Relaxed structures from a DFT study of (1,5-cyclooctadiene)(ethylcyclopentadienyl)iridium adsorbed on bare Cu(111)

They can include metastable forms and reference structures, such as a clean host or a free molecule. Learned potentials proposed many of the starting structures, and made any amorphous part.

A slab (C15Cu108H21Ir), relaxed in r2SCAN+rVV10 with the first 54 atoms held:
145
Lattice="13.0813 0 0 -6.5407 11.3288 0 0 0 30" pbc="T T F"
Cu 2.907 0 5
Cu 7.267 0 5
Cu 11.628 0 5
Cu 0.727 1.259 5
Cu 5.087 1.259 5
Cu 9.448 1.259 5
Cu -1.454 2.518 5
Cu 2.907 2.518 5
Cu 7.267 2.518 5
Cu 0.727 3.776 5
Cu 5.087 3.776 5
Cu 9.448 3.776 5
Cu -1.454 5.035 5
Cu 2.907 5.035 5
Cu 7.267 5.035 5
Cu -3.634 6.294 5
Cu 0.727 6.294 5
Cu 5.087 6.294 5
Cu -1.454 7.553 5
Cu 2.907 7.553 5
Cu 7.267 7.553 5
Cu -3.634 8.811 5
Cu 0.727 8.811 5
Cu 5.087 8.811 5
Cu -5.814 10.07 5
Cu -1.454 10.07 5
Cu 2.907 10.07 5
Cu 1.454 0 7.056
Cu 5.814 0 7.056
Cu 10.174 0 7.056
Cu -0.727 1.259 7.056
Cu 3.634 1.259 7.056
Cu 7.994 1.259 7.056
Cu 1.454 2.518 7.056
Cu 5.814 2.518 7.056
Cu 10.174 2.518 7.056
Cu -0.727 3.776 7.056
Cu 3.634 3.776 7.056
Cu 7.994 3.776 7.056
Cu -2.907 5.035 7.056
Cu 1.454 5.035 7.056
Cu 5.814 5.035 7.056
Cu -0.727 6.294 7.056
Cu 3.634 6.294 7.056
Cu 7.994 6.294 7.056
Cu -2.907 7.553 7.056
Cu 1.454 7.553 7.056
Cu 5.814 7.553 7.056
Cu -5.087 8.811 7.056
Cu -0.727 8.811 7.056
Cu 3.634 8.811 7.056
Cu -2.907 10.07 7.056
Cu 1.454 10.07 7.056
Cu 5.814 10.07 7.056
Cu 2.172 1.243 9.1
Cu 6.531 1.246 9.104
Cu 10.894 1.247 9.1
Cu -0.004 2.504 9.1
Cu 4.351 2.5 9.094
Cu 8.709 2.503 9.107
Cu 2.173 3.761 9.098
Cu 6.535 3.766 9.109
Cu 10.9 3.764 9.094
Cu -0.003 5.022 9.098
Cu 4.35 5.025 9.094
Cu 8.713 5.025 9.103
Cu -2.184 6.281 9.098
Cu 2.173 6.282 9.098
Cu 6.534 6.282 9.104
Cu -0.007 7.54 9.1
Cu 4.352 7.543 9.099
Cu 8.714 7.542 9.098
Cu -2.188 8.797 9.101
Cu 2.17 8.801 9.098
Cu 6.532 8.802 9.098
Cu -4.369 10.057 9.1
Cu -0.01 10.055 9.097
Cu 4.351 10.061 9.099
Cu -2.19 11.312 9.098
Cu 2.171 11.316 9.102
Cu 6.533 11.316 9.1
Cu 0.716 1.239 11.141
Cu 5.066 1.234 11.136
Cu 9.443 1.233 11.14
Cu 2.89 2.495 11.139
Cu 7.247 2.493 11.144
Cu 11.623 2.497 11.138
Cu 0.716 3.756 11.142
Cu 5.055 3.756 11.118
Cu 9.454 3.757 11.112
Cu -1.456 5.018 11.134
Cu 2.886 5.015 11.133
Cu 7.259 5.028 11.147
Cu -3.632 6.29 11.13
Cu 0.715 6.276 11.141
Cu 5.07 6.276 11.13
Cu -1.46 7.537 11.142
Cu 2.89 7.537 11.133
Cu 7.259 7.546 11.134
Cu -3.643 8.797 11.143
Cu 0.715 8.792 11.141
Cu 5.076 8.797 11.135
Cu 2.896 10.048 11.141
Cu -1.466 10.05 11.142
Cu 7.257 10.054 11.141
Cu -3.647 11.309 11.143
Cu 0.713 11.301 11.134
Cu 5.078 11.308 11.142
H 6.705 2.704 13.276
H 7.242 5.077 13.279
H 4.79 6.154 13.423
H 9.219 1.798 13.55
H 9.42 5.846 13.693
C 7.485 3.032 13.983
H 4.154 3.646 13.985
H 9.966 4.219 13.997
C 7.817 4.438 13.976
H 5.499 8.44 14.041
C 8.467 1.941 14.349
C 9.213 4.955 14.3
H 7.909 1.002 14.406
C 4.638 6.503 14.458
H 3.608 6.883 14.474
H 6.645 7.266 14.711
C 5.614 7.627 14.764
C 4.466 3.956 14.975
C 4.733 5.316 15.359
H 10.102 2.737 15.538
Ir 6.595 3.981 15.621
C 9.146 2.23 15.691
C 9.335 5.305 15.788
H 5.45 8.044 15.759
H 9.096 6.364 15.922
C 4.603 3.106 16.121
H -2.715 5.176 16.143
H 9.381 1.291 16.195
H 4.407 2.047 16.161
C 8.251 3.079 16.588
C 8.365 4.509 16.639
C 5.095 5.295 16.728
C 5.041 3.937 17.198
H 5.393 6.149 17.316
H 7.936 2.588 17.505
H 8.139 4.976 17.596
H 5.244 3.614 18.207

A slab (C15Cu108H21Ir), relaxed in r2SCAN+rVV10 with the first 54 atoms held:
145
Lattice="13.0813 0 0 -6.5407 11.3288 0 0 0 30" pbc="T T F"
Cu 2.907 0 5
Cu 7.267 0 5
Cu 11.628 0 5
Cu 0.727 1.259 5
Cu 5.087 1.259 5
Cu 9.448 1.259 5
Cu -1.454 2.518 5
Cu 2.907 2.518 5
Cu 7.267 2.518 5
Cu 0.727 3.776 5
Cu 5.087 3.776 5
Cu 9.448 3.776 5
Cu -1.454 5.035 5
Cu 2.907 5.035 5
Cu 7.267 5.035 5
Cu -3.634 6.294 5
Cu 0.727 6.294 5
Cu 5.087 6.294 5
Cu -1.454 7.553 5
Cu 2.907 7.553 5
Cu 7.267 7.553 5
Cu -3.634 8.811 5
Cu 0.727 8.811 5
Cu 5.087 8.811 5
Cu -5.814 10.07 5
Cu -1.454 10.07 5
Cu 2.907 10.07 5
Cu 1.454 0 7.056
Cu 5.814 0 7.056
Cu 10.174 0 7.056
Cu -0.727 1.259 7.056
Cu 3.634 1.259 7.056
Cu 7.994 1.259 7.056
Cu 1.454 2.518 7.056
Cu 5.814 2.518 7.056
Cu 10.174 2.518 7.056
Cu -0.727 3.776 7.056
Cu 3.634 3.776 7.056
Cu 7.994 3.776 7.056
Cu -2.907 5.035 7.056
Cu 1.454 5.035 7.056
Cu 5.814 5.035 7.056
Cu -0.727 6.294 7.056
Cu 3.634 6.294 7.056
Cu 7.994 6.294 7.056
Cu -2.907 7.553 7.056
Cu 1.454 7.553 7.056
Cu 5.814 7.553 7.056
Cu -5.087 8.811 7.056
Cu -0.727 8.811 7.056
Cu 3.634 8.811 7.056
Cu -2.907 10.07 7.056
Cu 1.454 10.07 7.056
Cu 5.814 10.07 7.056
Cu 2.176 1.247 9.095
Cu 6.536 1.246 9.098
Cu 10.895 1.247 9.104
Cu -0.009 2.508 9.094
Cu 4.354 2.504 9.098
Cu 8.712 2.507 9.098
Cu 2.171 3.764 9.098
Cu 6.532 3.762 9.1
Cu 10.892 3.766 9.098
Cu -0.009 5.023 9.099
Cu 4.35 5.018 9.098
Cu 8.713 5.022 9.1
Cu -2.188 6.281 9.101
Cu 2.171 6.278 9.099
Cu 6.531 6.277 9.098
Cu -0.007 7.539 9.1
Cu 4.35 7.534 9.094
Cu 8.715 7.538 9.098
Cu -2.184 8.798 9.098
Cu 2.173 8.797 9.1
Cu 6.536 8.797 9.103
Cu -4.368 10.056 9.104
Cu -0.004 10.056 9.099
Cu 4.354 10.061 9.107
Cu -2.184 11.315 9.099
Cu 2.173 11.316 9.102
Cu 6.534 11.313 9.109
Cu 5.081 1.241 11.134
Cu 9.429 1.245 11.135
Cu 0.724 1.257 11.12
Cu 2.9 2.506 11.134
Cu 7.255 2.498 11.141
Cu 11.617 2.509 11.136
Cu 0.717 3.762 11.14
Cu 5.076 3.755 11.142
Cu 9.436 3.757 11.14
Cu -1.464 5.017 11.142
Cu 2.895 5.014 11.143
Cu 7.256 5.009 11.14
Cu 0.715 6.273 11.141
Cu 5.073 6.265 11.134
Cu 9.439 6.27 11.142
Cu -1.462 7.53 11.141
Cu 2.892 7.527 11.138
Cu 7.262 7.515 11.13
Cu -3.636 8.784 11.135
Cu 0.713 8.789 11.141
Cu 5.067 8.777 11.112
Cu -1.461 10.048 11.136
Cu 2.887 10.047 11.141
Cu 7.265 10.042 11.147
Cu -3.642 11.313 11.131
Cu 0.712 11.309 11.141
Cu 5.075 11.32 11.146
H 12.022 0.334 13.281
H -5.787 10.044 13.283
H 2.874 0.312 13.428
H 3.465 9.907 13.553
H 6.906 7.763 13.686
H 0.998 2.101 13.991
H 5.22 8.075 13.998
C 6.456 9.847 13.979
C 5.388 10.82 13.988
H -2.005 9.923 14.052
C 6.231 8.375 14.298
H 9.949 0.106 14.416
C 3.958 10.491 14.354
C 3.259 0.288 14.462
H 4.087 1.008 14.467
H -3.578 9.493 14.744
C -2.765 10.223 14.779
C 1.117 1.677 14.981
C 2.178 0.785 15.364
H 3.862 8.669 15.536
Ir 6.649 11.133 15.626
C 3.882 9.751 15.693
C 6.483 8.094 15.784
H -2.308 10.178 15.77
H 7.526 7.792 15.914
C 0.308 1.97 16.127
H 5.872 7.252 16.138
H -0.523 2.655 16.168
H 2.947 9.999 16.199
C 6.255 9.325 16.639
C 5.059 10.118 16.591
C 1.984 0.479 16.734
C 0.823 1.185 17.204
H -3.954 11.131 17.321
H 4.784 10.628 17.511
H 6.774 9.294 17.596
H 0.442 1.164 18.214

A slab (C15Cu108H21Ir), relaxed in r2SCAN+rVV10 with the first 54 atoms held:
145
Lattice="13.0813 0 0 -6.5407 11.3288 0 0 0 30" pbc="T T F"
Cu 2.907 0 5
Cu 7.267 0 5
Cu 11.628 0 5
Cu 0.727 1.259 5
Cu 5.087 1.259 5
Cu 9.448 1.259 5
Cu -1.454 2.518 5
Cu 2.907 2.518 5
Cu 7.267 2.518 5
Cu 0.727 3.776 5
Cu 5.087 3.776 5
Cu 9.448 3.776 5
Cu -1.454 5.035 5
Cu 2.907 5.035 5
Cu 7.267 5.035 5
Cu -3.634 6.294 5
Cu 0.727 6.294 5
Cu 5.087 6.294 5
Cu -1.454 7.553 5
Cu 2.907 7.553 5
Cu 7.267 7.553 5
Cu -3.634 8.811 5
Cu 0.727 8.811 5
Cu 5.087 8.811 5
Cu -5.814 10.07 5
Cu -1.454 10.07 5
Cu 2.907 10.07 5
Cu 1.454 0 7.056
Cu 5.814 0 7.056
Cu 10.174 0 7.056
Cu -0.727 1.259 7.056
Cu 3.634 1.259 7.056
Cu 7.994 1.259 7.056
Cu 1.454 2.518 7.056
Cu 5.814 2.518 7.056
Cu 10.174 2.518 7.056
Cu -0.727 3.776 7.056
Cu 3.634 3.776 7.056
Cu 7.994 3.776 7.056
Cu -2.907 5.035 7.056
Cu 1.454 5.035 7.056
Cu 5.814 5.035 7.056
Cu -0.727 6.294 7.056
Cu 3.634 6.294 7.056
Cu 7.994 6.294 7.056
Cu -2.907 7.553 7.056
Cu 1.454 7.553 7.056
Cu 5.814 7.553 7.056
Cu -5.087 8.811 7.056
Cu -0.727 8.811 7.056
Cu 3.634 8.811 7.056
Cu -2.907 10.07 7.056
Cu 1.454 10.07 7.056
Cu 5.814 10.07 7.056
Cu 2.172 1.244 9.102
Cu 6.535 1.246 9.099
Cu 10.892 1.241 9.098
Cu -0.01 2.499 9.093
Cu 4.351 2.503 9.105
Cu 8.716 2.503 9.099
Cu 2.176 3.764 9.109
Cu 6.539 3.763 9.096
Cu 10.894 3.761 9.099
Cu -0.009 5.024 9.093
Cu 4.349 5.023 9.111
Cu 8.716 5.022 9.099
Cu -2.188 6.282 9.1
Cu 2.176 6.28 9.104
Cu 6.536 6.281 9.099
Cu -0.009 7.544 9.096
Cu 4.354 7.541 9.099
Cu 8.713 7.539 9.1
Cu -2.19 8.8 9.099
Cu 2.171 8.801 9.097
Cu 6.533 8.797 9.101
Cu -4.371 10.055 9.099
Cu -0.009 10.058 9.1
Cu 4.352 10.056 9.1
Cu -2.19 11.314 9.098
Cu 2.173 11.315 9.101
Cu 6.531 11.311 9.098
Cu 0.708 1.233 11.135
Cu 5.083 1.227 11.13
Cu 9.437 1.237 11.141
Cu 2.892 2.486 11.142
Cu 7.264 2.495 11.136
Cu 11.611 2.491 11.135
Cu 0.695 3.75 11.112
Cu 5.093 3.756 11.121
Cu 9.436 3.756 11.141
Cu -1.471 5.016 11.133
Cu 7.263 5.017 11.139
Cu 0.71 6.281 11.122
Cu 5.085 6.282 11.135
Cu 9.435 6.275 11.141
Cu -1.468 7.537 11.136
Cu 2.896 7.546 11.131
Cu 7.259 7.535 11.143
Cu -3.646 8.79 11.142
Cu 0.715 8.794 11.14
Cu 5.078 8.796 11.141
Cu -1.465 10.048 11.141
Cu 7.256 10.049 11.142
Cu 2.896 10.052 11.142
Cu -3.646 11.3 11.138
Cu 0.718 11.306 11.141
Cu 5.075 11.307 11.143
Cu 2.891 5.022 11.161
H 2.664 2.688 13.268
H 2.227 5.083 13.289
H 5.334 2.875 13.544
H -0.576 5.003 13.451
H 3.932 6.639 13.736
H -0.038 2.477 13.98
C 3.25 3.292 13.984
C 3.001 4.715 13.986
H 5.063 5.349 14.046
H -0.812 7.385 14.074
C 4.588 2.682 14.337
C 4.079 5.734 14.337
H 4.461 1.596 14.367
C -0.807 5.265 14.495
H -1.9 5.204 14.57
H 0.74 6.768 14.668
C -0.345 6.688 14.774
C 0.122 2.878 14.974
C -0.204 4.22 15.375
Ir 2.053 3.778 15.621
H 5.772 4.032 15.564
C 5.089 3.189 15.694
C 4.033 6.088 15.828
H -0.611 7.006 15.785
H 3.384 6.957 15.964
H 0.877 1.106 16.133
C 0.61 2.15 16.106
H 5.669 2.406 16.188
H 5.025 6.383 16.197
C 3.927 3.603 16.592
C 0.144 4.337 16.744
C 3.46 4.959 16.66
C 0.667 3.076 17.194
H 0.058 5.23 17.343
H 3.828 3.015 17.501
H 3.061 5.283 17.62
H 0.993 2.854 18.199

A slab (C15Cu108H21Ir), relaxed in r2SCAN+rVV10 with the first 54 atoms held:
145
Lattice="13.0813 0 0 -6.5407 11.3288 0 0 0 30" pbc="T T F"
Cu 2.907 0 5
Cu 7.267 0 5
Cu 11.628 0 5
Cu 0.727 1.259 5
Cu 5.087 1.259 5
Cu 9.448 1.259 5
Cu -1.454 2.518 5
Cu 2.907 2.518 5
Cu 7.267 2.518 5
Cu 0.727 3.776 5
Cu 5.087 3.776 5
Cu 9.448 3.776 5
Cu -1.454 5.035 5
Cu 2.907 5.035 5
Cu 7.267 5.035 5
Cu -3.634 6.294 5
Cu 0.727 6.294 5
Cu 5.087 6.294 5
Cu -1.454 7.553 5
Cu 2.907 7.553 5
Cu 7.267 7.553 5
Cu -3.634 8.811 5
Cu 0.727 8.811 5
Cu 5.087 8.811 5
Cu -5.814 10.07 5
Cu -1.454 10.07 5
Cu 2.907 10.07 5
Cu 1.454 0 7.056
Cu 5.814 0 7.056
Cu 10.174 0 7.056
Cu -0.727 1.259 7.056
Cu 3.634 1.259 7.056
Cu 7.994 1.259 7.056
Cu 1.454 2.518 7.056
Cu 5.814 2.518 7.056
Cu 10.174 2.518 7.056
Cu -0.727 3.776 7.056
Cu 3.634 3.776 7.056
Cu 7.994 3.776 7.056
Cu -2.907 5.035 7.056
Cu 1.454 5.035 7.056
Cu 5.814 5.035 7.056
Cu -0.727 6.294 7.056
Cu 3.634 6.294 7.056
Cu 7.994 6.294 7.056
Cu -2.907 7.553 7.056
Cu 1.454 7.553 7.056
Cu 5.814 7.553 7.056
Cu -5.087 8.811 7.056
Cu -0.727 8.811 7.056
Cu 3.634 8.811 7.056
Cu -2.907 10.07 7.056
Cu 1.454 10.07 7.056
Cu 5.814 10.07 7.056
Cu 2.176 1.246 9.099
Cu 6.533 1.243 9.098
Cu 10.894 1.245 9.102
Cu -0.009 2.503 9.106
Cu 4.357 2.504 9.1
Cu 8.712 2.501 9.092
Cu 2.18 3.763 9.094
Cu 6.534 3.765 9.099
Cu 10.897 3.764 9.109
Cu -0.009 5.024 9.105
Cu 4.357 5.022 9.1
Cu 8.711 5.026 9.094
Cu -2.188 6.281 9.105
Cu 2.176 6.28 9.099
Cu 6.533 6.283 9.1
Cu -0.008 7.54 9.1
Cu 4.353 7.539 9.1
Cu 8.712 7.543 9.099
Cu -2.19 8.8 9.098
Cu 2.171 8.795 9.1
Cu 6.532 8.798 9.1
Cu -4.368 10.058 9.101
Cu -0.009 10.055 9.099
Cu 4.351 10.053 9.097
Cu -2.187 11.315 9.1
Cu 2.171 11.31 9.097
Cu 6.534 11.314 9.1
Cu 0.727 1.23 11.135
Cu 5.077 1.237 11.141
Cu 9.427 1.232 11.127
Cu 2.904 2.497 11.138
Cu 7.249 2.495 11.131
Cu 11.613 2.487 11.141
Cu 0.736 3.759 11.114
Cu 5.078 3.757 11.142
Cu 9.413 3.759 11.112
Cu -1.462 5.027 11.147
Cu 2.903 5.017 11.139
Cu 7.25 5.019 11.139
Cu 0.726 6.287 11.135
Cu 5.077 6.275 11.142
Cu 9.43 6.277 11.136
Cu -1.464 7.544 11.136
Cu 2.9 7.535 11.143
Cu 7.256 7.533 11.142
Cu -3.645 8.791 11.141
Cu 0.717 8.795 11.143
Cu 5.077 8.789 11.142
Cu 2.896 10.046 11.139
Cu 7.258 10.046 11.141
Cu -1.463 10.051 11.142
Cu -3.64 11.305 11.141
Cu 0.713 11.307 11.139
Cu 5.076 11.295 11.132
H 11.168 2.563 13.144
H -1.724 5.002 13.218
H 0.699 2.056 13.608
H 8.456 2.915 13.691
H 0.296 6.047 13.813
H 8.439 0.546 13.907
C -1.236 2.992 13.909
C -1.115 4.43 13.943
H 1.029 4.503 14.156
H -0.537 1.034 14.319
C -0.132 2.05 14.337
H 8.505 5.517 14.325
H 10.135 0.548 14.396
C 0.161 5.127 14.394
C 9.123 0.295 14.724
C 8.635 3.309 14.684
H 2.529 10.544 14.866
C 8.637 4.701 15.022
Ir 10.685 3.75 15.471
C 0.367 2.388 15.746
H 1.254 3.026 15.697
C 8.846 2.531 15.87
C 0.097 5.459 15.889
C 8.762 1.043 16.001
H -0.306 6.468 16.009
H 7.741 0.775 16.299
H 0.68 1.474 16.254
H 1.101 5.472 16.336
C 8.894 4.81 16.405
C -0.718 3.08 16.565
C -0.818 4.513 16.641
H 9.412 0.724 16.82
C 9.058 3.48 16.928
H 8.988 5.728 16.964
H -1.032 2.532 17.45
H -1.189 4.919 17.581
H 9.238 3.228 17.964

A slab (C15Cu108H21Ir), relaxed in rev-vdW-DF2 with the first 54 atoms held:
145
Lattice="13.2553 0 0 -6.6277 11.4794 0 0 0 30.399" pbc="T T F"
Cu 2.946 0 5.066
Cu 7.364 0 5.066
Cu 11.783 0 5.066
Cu 0.737 1.276 5.066
Cu 5.155 1.276 5.066
Cu 9.574 1.276 5.066
Cu -1.473 2.551 5.066
Cu 2.946 2.551 5.066
Cu 7.364 2.551 5.066
Cu 0.737 3.826 5.066
Cu 5.155 3.826 5.066
Cu 9.574 3.826 5.066
Cu -1.473 5.102 5.066
Cu 2.946 5.102 5.066
Cu 7.364 5.102 5.066
Cu -3.682 6.378 5.066
Cu 0.737 6.378 5.066
Cu 5.155 6.378 5.066
Cu -1.473 7.654 5.066
Cu 2.946 7.654 5.066
Cu 7.364 7.654 5.066
Cu -3.682 8.928 5.066
Cu 0.737 8.928 5.066
Cu 5.155 8.928 5.066
Cu -5.891 10.204 5.066
Cu -1.473 10.204 5.066
Cu 2.946 10.204 5.066
Cu 1.473 0 7.15
Cu 5.891 0 7.15
Cu 10.309 0 7.15
Cu -0.737 1.276 7.15
Cu 3.682 1.276 7.15
Cu 8.1 1.276 7.15
Cu 1.473 2.551 7.15
Cu 5.891 2.551 7.15
Cu 10.309 2.551 7.15
Cu -0.737 3.826 7.15
Cu 3.682 3.826 7.15
Cu 8.1 3.826 7.15
Cu -2.946 5.102 7.15
Cu 1.473 5.102 7.15
Cu 5.891 5.102 7.15
Cu -0.737 6.378 7.15
Cu 3.682 6.378 7.15
Cu 8.1 6.378 7.15
Cu -2.946 7.654 7.15
Cu 1.473 7.654 7.15
Cu 5.891 7.654 7.15
Cu -5.155 8.928 7.15
Cu -0.737 8.928 7.15
Cu 3.682 8.928 7.15
Cu -2.946 10.204 7.15
Cu 1.473 10.204 7.15
Cu 5.891 10.204 7.15
Cu 2.2 1.255 9.22
Cu 6.616 1.256 9.221
Cu 11.039 1.257 9.218
Cu -0.006 2.532 9.219
Cu 4.407 2.529 9.215
Cu 8.824 2.53 9.223
Cu 2.2 3.807 9.218
Cu 6.62 3.809 9.225
Cu 11.043 3.808 9.214
Cu -0.005 5.083 9.218
Cu 4.407 5.085 9.214
Cu 8.828 5.086 9.218
Cu -2.215 6.359 9.217
Cu 2.2 6.36 9.218
Cu 6.619 6.361 9.22
Cu -0.009 7.634 9.22
Cu 4.408 7.637 9.218
Cu 8.828 7.637 9.217
Cu -2.219 8.909 9.22
Cu 2.198 8.911 9.218
Cu 6.618 8.912 9.218
Cu -4.428 10.185 9.22
Cu -0.012 10.182 9.216
Cu 4.409 10.187 9.219
Cu -2.22 11.458 9.218
Cu 2.199 11.46 9.22
Cu 6.619 11.461 9.22
Cu 0.724 1.247 11.291
Cu 5.133 1.243 11.287
Cu 9.568 1.239 11.285
Cu 2.929 2.521 11.29
Cu 7.344 2.515 11.288
Cu 11.774 2.522 11.288
Cu 0.724 3.798 11.291
Cu 5.129 3.797 11.273
Cu 9.572 3.798 11.26
Cu -1.48 5.075 11.284
Cu 2.926 5.073 11.284
Cu 7.353 5.083 11.287
Cu 0.723 6.35 11.291
Cu 5.139 6.348 11.28
Cu 9.567 6.36 11.279
Cu -1.484 7.627 11.292
Cu 2.929 7.626 11.286
Cu 7.352 7.631 11.287
Cu -3.695 8.903 11.293
Cu 0.722 8.899 11.291
Cu 5.141 8.901 11.287
Cu -1.488 10.175 11.291
Cu 2.933 10.171 11.29
Cu 7.351 10.177 11.291
Cu 0.72 11.441 11.281
Cu 5.144 11.448 11.291
Cu -3.697 11.451 11.292
H 6.981 2.544 13.515
H 7.537 4.907 13.556
H 5.011 5.982 13.717
H 9.487 1.604 13.777
H 9.716 5.673 13.994
C 7.762 2.854 14.24
H 4.422 3.451 14.255
H 10.259 4.029 14.285
C 8.102 4.261 14.26
H 5.757 8.269 14.359
H 8.164 0.803 14.636
C 8.735 1.745 14.588
C 9.503 4.771 14.595
C 4.891 6.318 14.768
H 3.858 6.712 14.822
H 6.923 7.066 14.973
C 5.889 7.434 15.065
C 4.736 3.753 15.255
C 4.999 5.116 15.655
H 10.393 2.51 15.787
C 9.424 2.007 15.936
Ir 6.869 3.775 15.905
C 9.622 5.1 16.092
H 5.759 7.835 16.081
H 9.376 6.164 16.244
H 9.655 1.05 16.427
H 4.665 1.822 16.426
C 4.868 2.888 16.396
H -2.594 4.969 16.45
C 8.537 2.849 16.853
C 8.653 4.283 16.931
C 5.359 5.078 17.03
C 5.306 3.71 17.485
H 5.653 5.933 17.635
H 8.223 2.34 17.771
H 8.431 4.735 17.906
H 5.505 3.374 18.5

A slab (C15Cu108H21Ir), relaxed in vdW-DF2 with the first 54 atoms held:
145
Lattice="13.7917 0 0 -6.8958 11.9439 0 0 0 31.629" pbc="T T F"
Cu 3.065 0 5.271
Cu 7.662 0 5.271
Cu 12.259 0 5.271
Cu 0.766 1.327 5.271
Cu 5.363 1.327 5.271
Cu 9.961 1.327 5.271
Cu -1.533 2.655 5.271
Cu 3.065 2.655 5.271
Cu 7.662 2.655 5.271
Cu 0.767 3.981 5.271
Cu 5.363 3.981 5.271
Cu 9.961 3.981 5.271
Cu -1.533 5.308 5.271
Cu 3.065 5.308 5.271
Cu 7.662 5.308 5.271
Cu -3.831 6.636 5.271
Cu 0.766 6.636 5.271
Cu 5.363 6.636 5.271
Cu -1.533 7.963 5.271
Cu 3.065 7.963 5.271
Cu 7.662 7.963 5.271
Cu -3.831 9.289 5.271
Cu 0.767 9.289 5.271
Cu 5.363 9.289 5.271
Cu -6.13 10.617 5.271
Cu -1.533 10.617 5.271
Cu 3.065 10.617 5.271
Cu 1.533 0 7.439
Cu 6.13 0 7.439
Cu 10.726 0 7.439
Cu -0.766 1.327 7.439
Cu 3.831 1.327 7.439
Cu 8.428 1.327 7.439
Cu 1.533 2.655 7.439
Cu 6.13 2.655 7.439
Cu 10.726 2.655 7.439
Cu -0.766 3.981 7.439
Cu 3.831 3.981 7.439
Cu 8.428 3.981 7.439
Cu -3.065 5.308 7.439
Cu 1.533 5.308 7.439
Cu 6.13 5.308 7.439
Cu -0.767 6.636 7.439
Cu 3.831 6.636 7.439
Cu 8.428 6.636 7.439
Cu -3.065 7.963 7.439
Cu 1.533 7.963 7.439
Cu 6.13 7.963 7.439
Cu -5.363 9.289 7.439
Cu -0.767 9.289 7.439
Cu 3.831 9.289 7.439
Cu -3.065 10.617 7.439
Cu 1.533 10.617 7.439
Cu 6.13 10.617 7.439
Cu 2.283 1.297 9.591
Cu 6.878 1.293 9.588
Cu 11.481 1.298 9.588
Cu -0.013 2.624 9.59
Cu 4.58 2.621 9.586
Cu 9.179 2.622 9.587
Cu 2.283 3.95 9.589
Cu 6.882 3.952 9.589
Cu 11.485 3.952 9.584
Cu -0.012 5.279 9.59
Cu 4.58 5.279 9.584
Cu 9.18 5.282 9.586
Cu -2.311 6.607 9.589
Cu 2.283 6.608 9.589
Cu 6.881 6.61 9.586
Cu -0.015 7.933 9.591
Cu 4.581 7.936 9.588
Cu 9.179 7.936 9.589
Cu -2.314 9.26 9.592
Cu 2.282 9.262 9.59
Cu 6.879 9.263 9.59
Cu -4.613 10.588 9.591
Cu -0.017 10.585 9.589
Cu 4.582 10.589 9.591
Cu -2.315 11.912 9.59
Cu 2.283 11.913 9.589
Cu 6.881 11.915 9.591
Cu 9.945 1.277 11.741
Cu 7.636 2.599 11.735
Cu 5.336 3.933 11.735
Cu 9.948 3.938 11.718
Cu 3.038 5.263 11.743
Cu 7.638 5.271 11.736
Cu 5.34 6.59 11.735
Cu 9.943 6.599 11.742
Cu 3.041 7.919 11.749
Cu 0.744 11.894 11.749
Cu 0.744 1.283 11.752
Cu 5.337 1.281 11.752
Cu 3.042 2.61 11.754
Cu 12.24 2.61 11.751
Cu 0.744 3.937 11.754
Cu -1.552 5.265 11.751
Cu 0.744 6.591 11.753
Cu -1.553 7.92 11.753
Cu 7.639 7.922 11.751
Cu -3.854 9.247 11.754
Cu 0.744 9.245 11.753
Cu 5.34 9.244 11.754
Cu -1.555 10.573 11.753
Cu 3.043 10.571 11.755
Cu 7.639 10.572 11.753
Cu -3.854 11.9 11.753
Cu 5.343 11.898 11.753
H 7.661 2.679 14.305
H 7.855 5.081 14.291
H 4.99 5.881 14.424
H 10.24 2.101 14.724
H 9.849 6.199 14.811
H 4.823 3.274 14.947
C 8.336 3.114 15.047
C 8.464 4.554 15.031
H 5.407 8.25 15.075
H 10.632 4.679 15.168
C 9.76 5.292 15.418
H 9.007 1.154 15.545
C 9.445 2.155 15.485
C 4.82 6.188 15.463
H 3.754 6.449 15.521
H 6.731 7.227 15.661
C 5.665 7.443 15.766
C 5.045 3.614 15.949
C 5.078 5.002 16.362
H 10.936 3.149 16.743
Ir 7.214 3.932 16.688
H 5.491 7.806 16.782
C 10.036 2.54 16.87
C 9.769 5.673 16.924
H 9.356 6.68 17.036
H 5.191 1.697 17.123
C 5.231 2.773 17.101
H -2.993 5.716 17.307
H 10.354 1.634 17.391
C 9.014 3.292 17.744
C 8.913 4.729 17.772
C 5.359 5.008 17.756
C 5.485 3.642 18.211
H 5.48 5.884 18.374
H 8.746 2.775 18.661
H 8.593 5.17 18.715
H 5.663 3.335 19.23

The free adsorbate (C15H21Ir), relaxed in rev-vdW-DF2:
37
C15H21Ir
Ir 0.361 -0.546 0.291
C -0.432 -1.267 2.251
C -0.193 0.145 2.429
C -1.235 1.166 2.776
C -0.946 2.568 2.241
C 1.197 0.358 2.223
C 1.818 -0.909 1.922
C 0.814 -1.933 1.995
H -1.403 -1.748 2.352
H -2.21 0.815 2.397
H -1.338 1.206 3.876
H -0.016 2.976 2.664
H -1.759 3.261 2.502
H -0.839 2.549 1.147
H 1.707 1.317 2.253
H 2.879 -1.066 1.745
H 0.967 -3.002 1.885
C 0.712 -1.538 -2.626
C -0.672 -2.03 -2.171
C -1.177 -1.254 -0.969
C -1.225 0.189 -0.912
C -0.806 1.067 -2.092
C 0.666 1.493 -1.967
C 1.479 0.483 -1.177
C 1.493 -0.932 -1.46
H 1.285 -2.377 -3.05
H 0.62 -0.798 -3.436
H -1.404 -1.996 -3.001
H -0.597 -3.088 -1.871
H -1.951 -1.787 -0.401
H -2.022 0.616 -0.29
H -1.45 1.959 -2.13
H -0.982 0.531 -3.037
H 0.718 2.453 -1.427
H 1.119 1.676 -2.961
H 2.403 0.9 -0.755
H 2.421 -1.461 -1.214
